Relaxed surfaces of In2HfO5 (Pnma)

Miller indices refer to the conventional cell with roughly a = 7.4 Å, b = 3.7 Å, c = 15.5 Å. A slab's termination, or an adsorbate's site, needn't be the most stable one. Unless it was free, the lattice is the bulk crystal's, which may come from another functional.

A (013) slab (16 Hf, 32 In and 80 O atoms), relaxed in r2SCAN:
128
Lattice="7.3664 0 0 0 18.7963 0 0 0 25.9452" pbc="T T F"
O 3.451 1.015 7.024
O 0.232 10.413 7.024
O 2.171 7.628 7.823
O 1.513 17.026 7.823
O 6.381 1.551 7.892
O 4.669 10.949 7.892
Hf 4.46 2.368 8.102
O 6.194 7.905 8.115
Hf 6.59 11.766 8.102
O 4.856 17.303 8.115
O 0.363 4.853 8.181
O 3.32 14.251 8.181
O 2.712 3.537 8.344
Hf 0.684 8.951 8.279
O 0.971 12.935 8.344
Hf 2.999 18.349 8.279
In 2.294 5.619 8.617
In 4.185 8.74 8.583
In 1.389 15.017 8.617
In 6.865 18.139 8.583
In 0.633 2.716 8.663
In 3.05 12.114 8.663
In 6.059 5.846 8.874
In 4.991 15.244 8.874
O 1.221 0.586 9.207
O 2.462 9.984 9.207
O 5.418 3.784 9.367
O 4.106 6.532 9.37
O 5.632 13.182 9.367
O 6.944 15.93 9.37
O 3.995 1.172 9.51
O 7.055 10.57 9.51
O 0.523 8.311 10.24
O 3.16 17.709 10.24
O 4.702 8.939 10.724
O 6.347 18.337 10.724
O 1.882 5.383 10.757
O 1.801 14.781 10.757
O 0.531 2.761 10.878
O 3.152 12.159 10.878
O 6.358 5.884 11.044
O 4.691 15.282 11.044
Hf 4.473 0.392 11.262
Hf 6.577 9.79 11.262
In 0.793 0.553 11.425
In 2.891 9.951 11.425
In 6.021 3.741 11.472
In 4.336 6.673 11.541
In 5.028 13.139 11.472
In 6.713 16.071 11.541
Hf 0.801 6.87 11.551
Hf 2.883 16.268 11.551
In 2.377 3.488 11.697
In 1.306 12.887 11.697
O 2.731 1.343 12.095
O 0.952 10.741 12.095
O 5.515 1.801 12.204
O 2.603 7.804 12.205
O 5.534 11.199 12.204
O 1.08 17.202 12.205
O 4.133 4.527 12.253
O 6.916 13.926 12.253
O 6.793 8.304 12.52
O 4.257 17.703 12.52
O 0.573 6.286 13.425
O 3.11 15.685 13.425
O 0.45 0.665 13.692
O 1.832 3.392 13.741
O 4.763 6.787 13.74
O 3.233 10.063 13.692
O 1.851 12.79 13.741
O 6.286 16.185 13.74
O 6.415 3.85 13.85
O 4.635 13.248 13.85
In 6.061 1.704 14.248
In 4.989 11.102 14.248
Hf 6.566 7.721 14.394
In 3.03 7.918 14.404
Hf 4.484 17.119 14.394
In 0.653 17.316 14.404
In 2.338 1.452 14.473
In 4.476 4.639 14.52
In 1.345 10.85 14.473
In 6.574 14.038 14.52
Hf 0.79 4.8 14.683
Hf 2.894 14.199 14.683
O 1.008 8.707 14.901
O 2.675 18.105 14.901
O 4.214 2.432 15.067
O 6.836 11.83 15.067
O 2.664 5.652 15.222
O 5.484 9.207 15.188
O 1.019 15.05 15.222
O 5.566 18.606 15.188
O 6.843 6.28 15.706
O 4.207 15.678 15.706
O 0.312 4.021 16.435
O 3.372 13.419 16.435
O 1.735 1.409 16.578
O 3.261 8.059 16.575
O 1.949 10.807 16.578
O 0.422 17.457 16.575
O 4.905 4.606 16.738
O 6.145 14.005 16.738
In 1.308 8.745 17.071
In 2.376 18.143 17.071
In 4.316 2.477 17.282
In 5.072 8.971 17.328
In 6.733 11.875 17.282
In 5.977 18.37 17.328
In 3.181 5.85 17.363
In 0.502 15.249 17.363
O 6.395 1.656 17.601
O 4.654 11.054 17.601
Hf 6.682 5.64 17.667
Hf 4.367 15.038 17.667
O 4.046 0.34 17.764
Hf 0.776 2.825 17.844
O 1.172 6.686 17.83
O 7.004 9.738 17.764
Hf 2.907 12.223 17.844
O 2.511 16.084 17.83
O 2.697 3.642 18.053
O 5.196 6.963 18.122
O 0.986 13.04 18.053
O 5.854 16.361 18.122
O 7.134 4.178 18.921
O 3.916 13.576 18.921

A (011) slab (12 Hf, 24 In and 60 O atoms), relaxed in r2SCAN:
96
Lattice="7.3664 0 0 0 15.745 0 0 0 25.1203" pbc="T T F"
O 2.155 5.28 7.707
O 1.529 13.152 7.707
O 6.132 5.708 7.764
Hf 0.716 6.829 7.801
O 4.917 13.581 7.764
Hf 2.967 14.701 7.801
O 3.984 0.674 7.912
O 7.065 8.547 7.912
In 4.104 6.421 8.199
O 2.548 7.836 8.21
In 6.945 14.293 8.199
O 1.135 15.708 8.21
O 0.405 2.935 8.951
O 3.278 10.808 8.951
In 2.285 3.785 9.212
In 1.398 11.658 9.212
In 6.15 4.143 9.298
In 4.9 12.016 9.298
O 4.136 4.813 9.603
O 6.914 12.686 9.603
O 0.408 6.748 9.66
O 3.275 14.621 9.66
Hf 4.424 0.856 9.865
O 4.776 7.607 9.933
Hf 6.626 8.728 9.865
O 6.274 15.479 9.933
In 0.627 1.105 10.084
In 3.056 8.978 10.084
O 2.668 1.942 10.298
O 1.015 9.815 10.298
O 5.506 2.421 10.474
O 5.544 10.293 10.474
O 1.858 4.492 11.203
O 1.825 12.365 11.203
O 6.373 4.99 11.307
O 4.676 12.862 11.307
In 4.355 5.903 11.513
Hf 0.815 6.138 11.515
In 6.695 13.776 11.513
Hf 2.868 14.01 11.515
O 4.115 0.028 11.688
O 2.603 7.211 11.663
O 6.935 7.901 11.688
O 1.08 15.083 11.663
O 0.448 2.024 12.229
O 3.235 9.896 12.229
In 6.041 3.211 12.517
In 5.009 11.083 12.517
In 2.358 2.988 12.604
In 1.325 10.86 12.604
O 4.132 4.175 12.891
O 6.918 12.048 12.891
O 0.432 6.171 13.432
O 3.251 14.043 13.432
O 4.763 6.86 13.458
O 6.286 14.733 13.458
Hf 4.499 0.061 13.605
In 0.672 0.296 13.607
Hf 6.551 7.934 13.605
In 3.012 8.168 13.607
O 2.69 1.209 13.814
O 0.993 9.082 13.814
O 5.541 1.707 13.917
O 5.509 9.579 13.917
O 1.823 3.778 14.646
O 1.861 11.651 14.646
O 6.351 4.257 14.823
O 4.698 12.129 14.823
In 4.31 5.094 15.037
In 6.74 12.966 15.037
O 2.591 6.465 15.188
O 1.093 14.337 15.188
Hf 0.741 5.343 15.255
Hf 2.943 13.216 15.255
O 0.452 1.386 15.517
O 6.959 7.323 15.461
O 3.231 9.258 15.517
O 4.091 15.196 15.461
In 2.467 2.056 15.822
In 1.216 9.928 15.822
In 5.968 2.414 15.908
In 5.081 10.286 15.908
O 4.089 3.264 16.169
O 6.961 11.136 16.169
O 4.818 6.236 16.91
In 3.262 7.65 16.922
O 6.232 14.108 16.91
In 0.421 15.523 16.922
O 0.301 5.525 17.208
O 3.382 13.397 17.208
Hf 6.651 7.243 17.32
Hf 4.399 15.115 17.32
O 2.449 0.491 17.357
O 5.838 0.919 17.414
O 1.234 8.363 17.357
O 5.212 8.792 17.414
